Relaxed structures from a DFT study of these cases:
- Hf(NO3)4 adsorbed on a full inhibitor layer of acetic acid (bound by AcOH → C2H3O2* + ½ H2; 7.6 per nm²) on bare Ru(0001)
- the reaction Hf(NO3)4 → HfN4O12* (with its ring open) at a full inhibitor layer of acetic acid (bound by AcOH → C2H3O2* + ½ H2; 7.6 per nm²) on bare Ru(0001)
- the reaction [C2H3O2]* + Hf(NO3)4 → NO3* + [C2H3O2]Hf(NO3)3* at a full inhibitor layer of acetic acid (bound by AcOH → C2H3O2* + ½ H2; 7.6 per nm²) on bare Ru(0001)
- Hf(NO3)4 adsorbed on a full inhibitor layer of acetic acid (bound by AcOH → C2H3O2* + ½ H2; 7.6 per nm²), less one molecule per cell, on bare Ru(0001)
- the reaction Hf(NO3)4 → HfN4O12* (with its ring open) at a full inhibitor layer of acetic acid (bound by AcOH → C2H3O2* + ½ H2; 7.6 per nm²), less one molecule per cell, on bare Ru(0001)

They can include metastable forms and reference structures, such as a clean host or a free molecule. Learned potentials proposed many of the starting structures, and made any amorphous part.

A slab (C24H36HfN4O36Ru100), relaxed in r2SCAN+rVV10 with the first 50 atoms held:
201
Lattice="13.485 0 0 -6.7425 11.6784 0 0 0 30" pbc="T T F"
Ru 0 1.557 6
Ru 2.697 1.557 6
Ru 5.394 1.557 6
Ru 8.091 1.557 6
Ru 10.788 1.557 6
Ru -1.349 3.893 6
Ru 1.348 3.893 6
Ru 4.045 3.893 6
Ru 6.742 3.893 6
Ru 9.439 3.893 6
Ru -2.697 6.229 6
Ru 0 6.229 6
Ru 2.697 6.229 6
Ru 5.394 6.229 6
Ru 8.091 6.229 6
Ru -4.046 8.564 6
Ru -1.349 8.564 6
Ru 1.348 8.564 6
Ru 4.045 8.564 6
Ru 6.742 8.564 6
Ru -5.394 10.9 6
Ru -2.697 10.9 6
Ru 0 10.9 6
Ru 2.697 10.9 6
Ru 5.394 10.9 6
Ru 1.348 0.779 8.126
Ru 4.045 0.779 8.126
Ru 6.742 0.779 8.126
Ru 9.439 0.779 8.126
Ru 12.136 0.779 8.126
Ru 0 3.114 8.126
Ru 2.697 3.114 8.126
Ru 5.394 3.114 8.126
Ru 8.091 3.114 8.126
Ru 10.788 3.114 8.126
Ru -1.349 5.45 8.126
Ru 1.348 5.45 8.126
Ru 4.045 5.45 8.126
Ru 6.742 5.45 8.126
Ru 9.439 5.45 8.126
Ru -2.697 7.786 8.126
Ru 0 7.786 8.126
Ru 2.697 7.786 8.126
Ru 5.394 7.786 8.126
Ru 8.091 7.786 8.126
Ru -4.046 10.121 8.126
Ru -1.349 10.121 8.126
Ru 1.348 10.121 8.126
Ru 4.045 10.121 8.126
Ru 6.742 10.121 8.126
Ru 0.004 1.562 10.248
Ru 4.05 3.887 10.244
Ru 2.686 6.224 10.239
Ru 5.389 6.223 10.244
Ru 4.044 8.57 10.242
Ru 2.701 1.551 10.254
Ru 5.4 1.555 10.257
Ru 8.09 1.556 10.255
Ru 10.793 1.561 10.26
Ru -1.347 3.893 10.258
Ru 1.35 3.896 10.253
Ru 6.748 3.894 10.259
Ru 9.442 3.887 10.265
Ru -2.704 6.23 10.251
Ru -0.004 6.231 10.252
Ru 8.092 6.222 10.251
Ru -4.043 8.558 10.253
Ru -1.35 8.567 10.257
Ru 1.349 8.566 10.25
Ru 6.749 8.567 10.251
Ru -5.403 10.895 10.26
Ru -2.696 10.897 10.259
Ru -0.005 10.898 10.26
Ru 2.696 10.904 10.257
Ru 5.4 10.908 10.251
Ru 5.392 7.781 12.234
Ru 1.354 0.749 12.286
Ru 4.075 0.793 12.297
Ru 6.777 0.75 12.3
Ru 9.487 0.796 12.304
Ru 12.143 0.779 12.291
Ru 0.04 3.114 12.297
Ru 2.68 3.118 12.287
Ru 5.395 3.089 12.292
Ru 8.098 3.123 12.3
Ru 10.824 3.141 12.31
Ru -1.37 5.446 12.286
Ru 4.037 5.444 12.261
Ru 9.399 5.441 12.305
Ru 1.335 5.482 12.293
Ru 6.682 5.471 12.302
Ru -2.692 7.796 12.297
Ru 0.024 7.774 12.289
Ru 2.732 7.802 12.276
Ru 8.083 7.785 12.281
Ru -4.065 10.145 12.3
Ru -1.367 10.094 12.309
Ru 1.337 10.135 12.295
Ru 4.045 10.103 12.281
Ru 6.726 10.073 12.307
O 1.401 0.58 14.336
O 12.014 0.753 14.332
O 5.339 2.889 14.347
O 2.509 3.145 14.344
O 8.129 3.308 14.343
O -1.453 5.332 14.337
O 4.102 5.456 14.294
O 0.182 7.642 14.339
O 7.954 7.847 14.325
O 3.002 7.922 14.344
O -2.631 7.954 14.342
O 4.023 9.909 14.348
O 6.96 0.574 14.351
O 9.771 0.845 14.362
O 4.23 0.942 14.357
O 0.27 3.102 14.356
O 11.012 3.34 14.39
O 9.141 5.315 14.358
O 6.333 5.607 14.396
O 1.298 5.701 14.354
O 6.657 9.677 14.388
O -1.482 9.886 14.366
O 1.283 10.284 14.361
O -4.166 10.357 14.38
C 10.903 0.819 14.926
C 4.847 1.883 14.93
C 1.393 3.114 14.931
C -1.939 4.341 14.945
C 8.56 4.344 14.923
C 5.19 5.481 14.925
C 0.796 6.708 14.923
C 7.28 8.718 14.934
C -2.079 8.925 14.93
C 3.558 8.894 14.928
C -4.741 11.332 14.942
C 0.793 11.295 14.938
C 10.936 0.854 16.422
C 5.022 1.799 16.415
C 1.402 3.127 16.43
C -1.879 4.397 16.442
C 8.381 4.39 16.409
C 5.078 5.341 16.41
C 0.924 6.815 16.414
C 7.188 8.553 16.423
C 3.708 8.804 16.419
C -2.113 8.917 16.429
C -4.739 11.41 16.438
C 0.881 11.351 16.432
H 7.352 4.135 16.644
H 6.488 7.743 16.631
H 2.692 0.52 16.739
H 4.929 0.767 16.748
H 6.001 2.185 16.687
H 5.258 4.297 16.656
H -0.835 4.445 16.744
H 4.066 5.581 16.731
H 3.902 7.775 16.713
H 0.961 7.864 16.699
H 1.008 0.007 16.785
H 7.617 0.702 16.78
H 11.876 1.286 16.761
H 10.087 1.41 16.813
H 0.552 2.572 16.821
H 2.329 2.717 16.816
H 1.337 4.162 16.767
H -2.37 5.311 16.779
H 8.623 5.374 16.805
H 1.818 6.301 16.761
H 8.152 8.247 16.823
H -2.944 8.31 16.784
H -1.183 8.48 16.793
H 4.512 9.451 16.758
H -2.187 9.934 16.811
H 1.787 10.858 16.771
H 4.132 11.511 16.799
H 4.272 2.406 16.925
H 11.145 3.53 16.902
H 9.013 3.63 16.869
H 5.818 5.931 16.943
H 0.05 6.365 16.888
H 2.778 9.109 16.898
H 6.836 9.457 16.91
H -4.423 10.475 16.888
H 0.022 10.826 16.856
O 6.929 2.823 19.048
O 9.008 2.105 19.095
O 4.515 3.991 19.139
O 6.913 5.736 19.065
O 2.738 5.287 19.215
N 8.121 2.756 19.561
N 3.794 4.939 19.656
O 7.891 7.593 19.721
N 7.356 6.558 19.974
Hf 6.186 4.26 20.519
O 8.233 3.486 20.624
O 4.366 5.472 20.689
O 7.145 6.117 21.168
O 5.346 2.498 21.486
N 5.586 2.927 22.692
O 6.152 4.097 22.678
O 5.319 2.324 23.679

A slab (C24H36HfN4O36Ru100), relaxed in r2SCAN+rVV10 with the first 50 atoms held:
201
Lattice="13.485 0 0 -6.7425 11.6784 0 0 0 30" pbc="T T F"
Ru 0 1.557 6
Ru 2.697 1.557 6
Ru 5.394 1.557 6
Ru 8.091 1.557 6
Ru 10.788 1.557 6
Ru -1.349 3.893 6
Ru 1.348 3.893 6
Ru 4.045 3.893 6
Ru 6.742 3.893 6
Ru 9.439 3.893 6
Ru -2.697 6.229 6
Ru 0 6.229 6
Ru 2.697 6.229 6
Ru 5.394 6.229 6
Ru 8.091 6.229 6
Ru -4.046 8.564 6
Ru -1.349 8.564 6
Ru 1.348 8.564 6
Ru 4.045 8.564 6
Ru 6.742 8.564 6
Ru -5.394 10.9 6
Ru -2.697 10.9 6
Ru 0 10.9 6
Ru 2.697 10.9 6
Ru 5.394 10.9 6
Ru 1.348 0.779 8.126
Ru 4.045 0.779 8.126
Ru 6.742 0.779 8.126
Ru 9.439 0.779 8.126
Ru 12.136 0.779 8.126
Ru 0 3.114 8.126
Ru 2.697 3.114 8.126
Ru 5.394 3.114 8.126
Ru 8.091 3.114 8.126
Ru 10.788 3.114 8.126
Ru -1.349 5.45 8.126
Ru 1.348 5.45 8.126
Ru 4.045 5.45 8.126
Ru 6.742 5.45 8.126
Ru 9.439 5.45 8.126
Ru -2.697 7.786 8.126
Ru 0 7.786 8.126
Ru 2.697 7.786 8.126
Ru 5.394 7.786 8.126
Ru 8.091 7.786 8.126
Ru -4.046 10.121 8.126
Ru -1.349 10.121 8.126
Ru 1.348 10.121 8.126
Ru 4.045 10.121 8.126
Ru 6.742 10.121 8.126
Ru 0.003 1.562 10.248
Ru 4.05 3.889 10.246
Ru -2.703 6.229 10.249
Ru 2.687 6.224 10.24
Ru 5.388 6.223 10.245
Ru 1.349 8.566 10.25
Ru 4.044 8.57 10.243
Ru 6.748 8.567 10.25
Ru 5.399 10.909 10.249
Ru 2.702 1.552 10.254
Ru 5.399 1.555 10.257
Ru 8.089 1.556 10.254
Ru 10.793 1.561 10.26
Ru -1.348 3.893 10.257
Ru 1.351 3.896 10.253
Ru 6.748 3.893 10.258
Ru 9.443 3.887 10.265
Ru -0.004 6.23 10.251
Ru 8.093 6.222 10.251
Ru -4.044 8.558 10.253
Ru -1.35 8.568 10.256
Ru -5.402 10.896 10.258
Ru -2.695 10.898 10.259
Ru -0.005 10.898 10.259
Ru 2.696 10.904 10.256
Ru 5.392 7.782 12.233
Ru 1.354 0.75 12.286
Ru 4.076 0.793 12.298
Ru 6.778 0.75 12.298
Ru 9.486 0.796 12.302
Ru 12.142 0.779 12.292
Ru 0.039 3.113 12.294
Ru 2.68 3.119 12.287
Ru 5.395 3.089 12.292
Ru 8.098 3.123 12.299
Ru 10.824 3.142 12.31
Ru -1.371 5.447 12.284
Ru 4.038 5.444 12.267
Ru 9.398 5.442 12.305
Ru 1.335 5.483 12.293
Ru 6.683 5.47 12.299
Ru -2.694 7.796 12.295
Ru 0.024 7.774 12.288
Ru 2.733 7.802 12.277
Ru 8.081 7.787 12.281
Ru -4.065 10.145 12.298
Ru -1.368 10.094 12.308
Ru 1.337 10.135 12.293
Ru 4.045 10.104 12.28
Ru 6.726 10.078 12.301
O 1.403 0.58 14.338
O 6.957 0.569 14.348
O 12.008 0.756 14.336
O 5.343 2.89 14.348
O 2.507 3.144 14.346
O 8.132 3.304 14.342
O -1.451 5.337 14.333
O 4.116 5.455 14.307
O 0.184 7.643 14.337
O 3.005 7.923 14.346
O 7.94 7.856 14.325
O -2.633 7.952 14.339
O 4.022 9.912 14.347
O 9.765 0.847 14.359
O 4.231 0.945 14.361
O 0.268 3.101 14.351
O 11.014 3.344 14.391
O 9.141 5.313 14.359
O 6.349 5.599 14.39
O 1.3 5.702 14.356
O 6.655 9.697 14.373
O -1.485 9.883 14.366
O 1.282 10.279 14.357
O -4.165 10.356 14.376
C 10.896 0.822 14.926
C 4.851 1.885 14.931
C 1.389 3.109 14.928
C -1.933 4.345 14.942
C 8.561 4.339 14.922
C 5.209 5.482 14.93
C 0.799 6.711 14.923
C 7.268 8.735 14.925
C -2.082 8.921 14.93
C 3.555 8.899 14.929
C -4.738 11.33 14.941
C 0.785 11.287 14.935
C 10.919 0.854 16.424
C 5.024 1.805 16.419
C 1.391 3.11 16.427
C -1.862 4.406 16.439
C 8.387 4.384 16.41
C 5.116 5.37 16.419
C 0.93 6.824 16.413
C 7.157 8.581 16.412
C 3.696 8.821 16.422
C -2.117 8.91 16.428
C 0.857 11.335 16.429
C -4.726 11.403 16.438
H 6.422 7.802 16.615
H 2.738 0.485 16.735
H 5.998 2.203 16.694
H 7.373 4.077 16.652
H 5.214 4.319 16.685
H -0.82 4.505 16.731
H 3.887 7.795 16.73
H 0.981 7.874 16.693
H 1.035 0.035 16.793
H 7.599 0.685 16.779
H 4.942 0.774 16.752
H 11.874 1.241 16.773
H 10.091 1.451 16.804
H 0.516 2.589 16.809
H 2.297 2.652 16.811
H 1.369 4.145 16.77
H -2.394 5.296 16.78
H 8.582 5.382 16.794
H 4.139 5.703 16.762
H 1.82 6.303 16.76
H 8.104 8.24 16.824
H -2.935 8.288 16.785
H -1.177 8.494 16.792
H 4.497 9.47 16.762
H -2.211 9.925 16.811
H -0.015 10.821 16.84
H 1.75 10.829 16.78
H 4.057 11.516 16.8
H 4.264 2.404 16.923
H 11.206 3.518 16.901
H 9.064 3.664 16.872
H 5.915 5.909 16.921
H 0.05 6.391 16.891
H 2.764 9.128 16.895
H 6.831 9.502 16.886
H -4.438 10.456 16.882
O 7.406 6.415 18.89
O 7.733 2.167 18.967
O 6.217 3.753 19.141
O -4.281 7.651 19.187
N 7.325 3.166 19.481
O 4.61 5.887 19.482
N 8.334 6.958 19.625
O 3.543 7.778 19.829
N 4.431 7.024 20.085
O 7.939 3.801 20.428
Hf 6.44 5.394 20.567
O 8.201 6.653 20.873
O 5.338 7.242 20.986
O 5.123 4.189 21.819
O 6.749 5.281 22.71
N 5.747 4.482 22.923
O 5.436 4.071 23.992

A slab (C24H36HfN4O36Ru100), relaxed in r2SCAN+rVV10 with the first 50 atoms held:
201
Lattice="13.485 0 0 -6.7425 11.6784 0 0 0 30" pbc="T T F"
Ru 0 1.557 6
Ru 2.697 1.557 6
Ru 5.394 1.557 6
Ru 8.091 1.557 6
Ru 10.788 1.557 6
Ru -1.349 3.893 6
Ru 1.348 3.893 6
Ru 4.045 3.893 6
Ru 6.742 3.893 6
Ru 9.439 3.893 6
Ru -2.697 6.229 6
Ru 0 6.229 6
Ru 2.697 6.229 6
Ru 5.394 6.229 6
Ru 8.091 6.229 6
Ru -4.046 8.564 6
Ru -1.349 8.564 6
Ru 1.348 8.564 6
Ru 4.045 8.564 6
Ru 6.742 8.564 6
Ru -5.394 10.9 6
Ru -2.697 10.9 6
Ru 0 10.9 6
Ru 2.697 10.9 6
Ru 5.394 10.9 6
Ru 1.348 0.779 8.126
Ru 4.045 0.779 8.126
Ru 6.742 0.779 8.126
Ru 9.439 0.779 8.126
Ru 12.136 0.779 8.126
Ru 0 3.114 8.126
Ru 2.697 3.114 8.126
Ru 5.394 3.114 8.126
Ru 8.091 3.114 8.126
Ru 10.788 3.114 8.126
Ru -1.349 5.45 8.126
Ru 1.348 5.45 8.126
Ru 4.045 5.45 8.126
Ru 6.742 5.45 8.126
Ru 9.439 5.45 8.126
Ru -2.697 7.786 8.126
Ru 0 7.786 8.126
Ru 2.697 7.786 8.126
Ru 5.394 7.786 8.126
Ru 8.091 7.786 8.126
Ru -4.046 10.121 8.126
Ru -1.349 10.121 8.126
Ru 1.348 10.121 8.126
Ru 4.045 10.121 8.126
Ru 6.742 10.121 8.126
Ru 0.003 1.557 10.245
Ru 2.705 1.554 10.249
Ru 8.088 1.554 10.248
Ru 4.048 3.891 10.242
Ru -2.707 6.228 10.246
Ru -0.003 6.229 10.249
Ru 2.688 6.223 10.236
Ru 1.348 8.566 10.244
Ru 4.051 8.569 10.243
Ru -5.408 10.886 10.236
Ru 5.409 10.901 10.236
Ru 5.4 1.552 10.254
Ru 10.787 1.564 10.254
Ru -1.348 3.892 10.253
Ru 1.352 3.896 10.251
Ru 6.747 3.897 10.253
Ru 9.442 3.895 10.265
Ru 5.392 6.225 10.251
Ru 8.089 6.231 10.272
Ru -4.058 8.554 10.269
Ru -1.353 8.566 10.254
Ru 6.754 8.581 10.262
Ru -2.696 10.897 10.254
Ru -0.007 10.896 10.256
Ru 2.693 10.906 10.25
Ru 6.776 0.744 12.298
Ru 1.361 0.752 12.278
Ru 4.078 0.791 12.299
Ru 9.483 0.796 12.306
Ru 12.132 0.791 12.281
Ru 0.043 3.111 12.292
Ru 2.68 3.118 12.285
Ru 5.392 3.086 12.283
Ru 8.097 3.117 12.283
Ru 10.828 3.139 12.308
Ru -1.371 5.442 12.278
Ru 4.042 5.449 12.264
Ru 9.397 5.443 12.318
Ru 1.338 5.481 12.295
Ru 6.684 5.456 12.305
Ru -2.687 7.789 12.293
Ru 0.026 7.773 12.286
Ru 2.731 7.8 12.269
Ru 5.395 7.78 12.255
Ru -4.069 10.137 12.29
Ru -1.378 10.09 12.306
Ru 1.34 10.133 12.287
Ru 4.031 10.102 12.271
Ru 8.076 7.772 12.375
Ru 6.711 10.111 12.446
O 6.588 10.018 14.157
O 1.456 0.581 14.315
O 6.953 0.555 14.347
O 12.007 0.779 14.308
O 5.342 2.892 14.326
O 0.28 3.081 14.342
O 2.516 3.144 14.335
O 8.152 3.246 14.303
O -1.438 5.329 14.312
O 4.136 5.472 14.292
O 0.185 7.64 14.327
O -2.597 7.93 14.316
O 2.994 7.916 14.318
O 3.998 9.909 14.325
O -4.167 10.321 14.328
O 1.274 10.264 14.341
O 9.767 0.834 14.362
O 4.239 0.943 14.365
O 11.041 3.335 14.381
O 9.148 5.259 14.368
O 6.371 5.499 14.372
O 1.299 5.698 14.355
O -1.496 9.883 14.355
O 8.147 7.839 14.617
C 10.904 0.794 14.921
C 4.842 1.9 14.927
C 1.4 3.067 14.923
C 8.633 4.239 14.919
C -1.893 4.331 14.936
C 5.229 5.453 14.919
C 0.791 6.704 14.923
C -2.087 8.915 14.921
C 3.57 8.876 14.906
C -4.745 11.283 14.907
C 0.762 11.258 14.929
N 7.219 7.873 15.407
C 10.985 0.741 16.41
C 4.995 1.88 16.416
C 1.416 2.98 16.418
C 8.602 4.149 16.405
C -1.762 4.383 16.421
C 5.144 5.425 16.407
C 0.892 6.818 16.413
C 3.851 8.743 16.365
C -2.177 8.91 16.411
C -4.79 11.279 16.392
C 0.782 11.263 16.425
H 4.934 8.788 16.479
O 7.634 8.114 16.645
H 1.041 0.1 16.709
H 6.01 2.185 16.667
H 2.252 2.368 16.742
H 9.093 3.222 16.703
H 7.567 4.086 16.73
H -0.704 4.446 16.663
H 4.104 5.425 16.725
H 1.076 7.858 16.682
H -2.996 8.269 16.731
H 4.587 11.426 16.699
H 2.807 0.155 16.783
H 7.688 0.595 16.795
H 4.796 0.89 16.817
H 11.745 1.438 16.756
H 0.487 2.56 16.793
H 1.553 3.981 16.83
H 5.649 4.544 16.795
H -2.238 5.287 16.803
H 1.693 6.19 16.796
H 5.656 6.292 16.813
H 3.476 7.808 16.763
H -1.245 8.514 16.819
H -2.313 9.924 16.784
H -4.737 10.258 16.756
H 1.549 10.591 16.8
H -0.19 10.917 16.781
H 10.027 0.955 16.878
H 4.31 2.602 16.864
H 11.294 3.514 16.906
H 9.069 5.003 16.881
H -0.054 6.515 16.866
H 3.439 9.584 16.923
O 6.189 10.079 18.038
O 7.541 6.072 18.341
O -2.846 6.44 18.652
Hf 7.388 8.256 18.703
N 6.875 10.905 18.743
O 5.288 7.511 18.816
O -0.149 0.385 18.861
O -4.142 8.2 19.096
O -5.58 10.366 19.282
C -3.155 7.36 19.382
N 7.521 5.72 19.576
O 7.563 4.581 19.936
N 4.965 8.199 19.866
O 3.86 8.203 20.318
O 5.942 8.867 20.348
O 7.44 6.721 20.373
C -2.462 7.667 20.677
H -2.142 8.71 20.69
H -1.615 7.004 20.825
H -3.175 7.547 21.496

A slab (C24H36HfN4O36Ru100), relaxed in r2SCAN+rVV10 with the first 50 atoms held:
201
Lattice="13.485 0 0 -6.7425 11.6784 0 0 0 30" pbc="T T F"
Ru 0 1.557 6
Ru 2.697 1.557 6
Ru 5.394 1.557 6
Ru 8.091 1.557 6
Ru 10.788 1.557 6
Ru -1.349 3.893 6
Ru 1.348 3.893 6
Ru 4.045 3.893 6
Ru 6.742 3.893 6
Ru 9.439 3.893 6
Ru -2.697 6.229 6
Ru 0 6.229 6
Ru 2.697 6.229 6
Ru 5.394 6.229 6
Ru 8.091 6.229 6
Ru -4.046 8.564 6
Ru -1.349 8.564 6
Ru 1.348 8.564 6
Ru 4.045 8.564 6
Ru 6.742 8.564 6
Ru -5.394 10.9 6
Ru -2.697 10.9 6
Ru 0 10.9 6
Ru 2.697 10.9 6
Ru 5.394 10.9 6
Ru 1.348 0.779 8.126
Ru 4.045 0.779 8.126
Ru 6.742 0.779 8.126
Ru 9.439 0.779 8.126
Ru 12.136 0.779 8.126
Ru 0 3.114 8.126
Ru 2.697 3.114 8.126
Ru 5.394 3.114 8.126
Ru 8.091 3.114 8.126
Ru 10.788 3.114 8.126
Ru -1.349 5.45 8.126
Ru 1.348 5.45 8.126
Ru 4.045 5.45 8.126
Ru 6.742 5.45 8.126
Ru 9.439 5.45 8.126
Ru -2.697 7.786 8.126
Ru 0 7.786 8.126
Ru 2.697 7.786 8.126
Ru 5.394 7.786 8.126
Ru 8.091 7.786 8.126
Ru -4.046 10.121 8.126
Ru -1.349 10.121 8.126
Ru 1.348 10.121 8.126
Ru 4.045 10.121 8.126
Ru 6.742 10.121 8.126
Ru 0.005 1.563 10.241
Ru 4.053 3.892 10.249
Ru -2.702 6.227 10.246
Ru 2.69 6.225 10.241
Ru 5.387 6.226 10.249
Ru 4.044 8.564 10.244
Ru 6.749 8.561 10.247
Ru 5.397 10.909 10.243
Ru 2.701 1.55 10.256
Ru 5.398 1.554 10.261
Ru 8.092 1.557 10.26
Ru 10.791 1.561 10.26
Ru -1.349 3.892 10.257
Ru 1.353 3.897 10.254
Ru 6.75 3.882 10.255
Ru 9.439 3.892 10.269
Ru -0.002 6.231 10.253
Ru 8.09 6.234 10.268
Ru -4.051 8.55 10.263
Ru -1.354 8.565 10.26
Ru 1.351 8.565 10.25
Ru -5.399 10.899 10.25
Ru -2.686 10.899 10.255
Ru -0.006 10.895 10.262
Ru 2.686 10.912 10.251
Ru 1.349 0.732 12.288
Ru 6.774 0.745 12.309
Ru 4.068 0.786 12.304
Ru 9.491 0.794 12.313
Ru 12.147 0.767 12.285
Ru 0.042 3.114 12.294
Ru 2.68 3.12 12.292
Ru 5.391 3.081 12.298
Ru 8.103 3.123 12.308
Ru 10.822 3.144 12.314
Ru -1.364 5.441 12.284
Ru 6.69 5.429 12.3
Ru 1.339 5.482 12.3
Ru 4.054 5.456 12.277
Ru 9.391 5.456 12.316
Ru -2.71 7.788 12.303
Ru 0.027 7.773 12.292
Ru 2.748 7.808 12.283
Ru 5.35 7.761 12.281
Ru -4.05 10.144 12.285
Ru -1.373 10.084 12.317
Ru 1.34 10.131 12.294
Ru 4.027 10.121 12.274
Ru 6.725 10.181 12.296
Ru 8.15 7.748 12.356
O 6.714 8.579 13.444
O 1.352 0.499 14.337
O 12.024 0.747 14.318
O 5.322 2.867 14.344
O 0.262 3.078 14.343
O 2.497 3.122 14.344
O 8.142 3.309 14.345
O -1.438 5.329 14.322
O 4.152 5.468 14.313
O 0.19 7.641 14.333
O -2.638 7.927 14.333
O 3.024 7.948 14.343
O 4.152 9.877 14.326
O -4.303 10.226 14.339
O 1.295 10.266 14.349
O 6.949 0.544 14.358
O 9.783 0.822 14.37
O 4.199 0.925 14.364
O 11.022 3.342 14.388
O 9.151 5.314 14.36
O 6.387 5.563 14.363
O 1.311 5.704 14.356
O -1.53 9.877 14.371
C 10.918 0.792 14.93
C 4.804 1.877 14.935
C 1.38 3.06 14.93
C -1.916 4.339 14.941
C 8.576 4.341 14.935
C 5.255 5.494 14.929
C 0.81 6.714 14.926
C -2.125 8.911 14.939
C 3.668 8.87 14.921
C -4.861 11.193 14.933
C 0.769 11.252 14.939
O 8.186 7.674 15.737
C 10.989 0.788 16.421
C 4.931 1.843 16.426
C 1.383 2.982 16.424
C -1.823 4.404 16.433
C 8.436 4.371 16.422
C 5.198 5.459 16.417
C 0.942 6.838 16.413
C 3.94 8.743 16.383
C -2.209 8.911 16.431
C -4.922 11.185 16.421
C 0.791 11.26 16.434
H 5.022 8.797 16.539
N 7.441 8.028 16.607
H 11.849 1.366 16.749
H 5.96 2.079 16.694
H 7.446 4.011 16.687
H -0.781 4.549 16.707
H 1.126 7.88 16.671
H -5.894 11.552 16.744
H 2.583 0.189 16.802
H 7.761 0.582 16.797
H 4.661 0.866 16.818
H 2.218 2.378 16.764
H 0.453 2.559 16.794
H 1.511 3.988 16.828
H 5.495 4.467 16.754
H -2.386 5.271 16.783
H 8.599 5.372 16.819
H 4.186 5.654 16.764
H 1.752 6.215 16.784
H 5.886 6.179 16.849
H 3.556 7.81 16.777
H -3.038 8.286 16.763
H -1.273 8.516 16.831
H -2.334 9.926 16.804
H -4.736 10.196 16.826
H 1.516 10.545 16.814
H -0.2 10.98 16.794
H 4.421 11.445 16.762
H 10.072 1.17 16.863
H 4.287 2.605 16.865
H 11.29 3.502 16.906
H 9.156 3.677 16.856
H 0.007 6.536 16.886
H 3.488 9.574 16.925
O 7.962 7.842 17.826
O 6.44 10.088 18.374
O 5.499 7.327 18.869
O 13.021 0.502 18.985
N 6.546 11.036 19.244
O -4.259 9.486 19.433
O 3.429 7.701 19.457
N 4.602 7.941 19.556
Hf 7.254 8.469 19.705
O 8.23 6.471 19.956
O 5.08 8.837 20.326
O 6.975 10.646 20.372
H -2.157 10.437 20.541
C -3.995 9.358 20.672
N 7.537 6.126 20.988
O 6.656 6.998 21.308
C -2.708 9.829 21.253
O -4.865 8.791 21.402
H -2.111 8.958 21.529
O 7.693 5.093 21.569
H -2.904 10.386 22.168
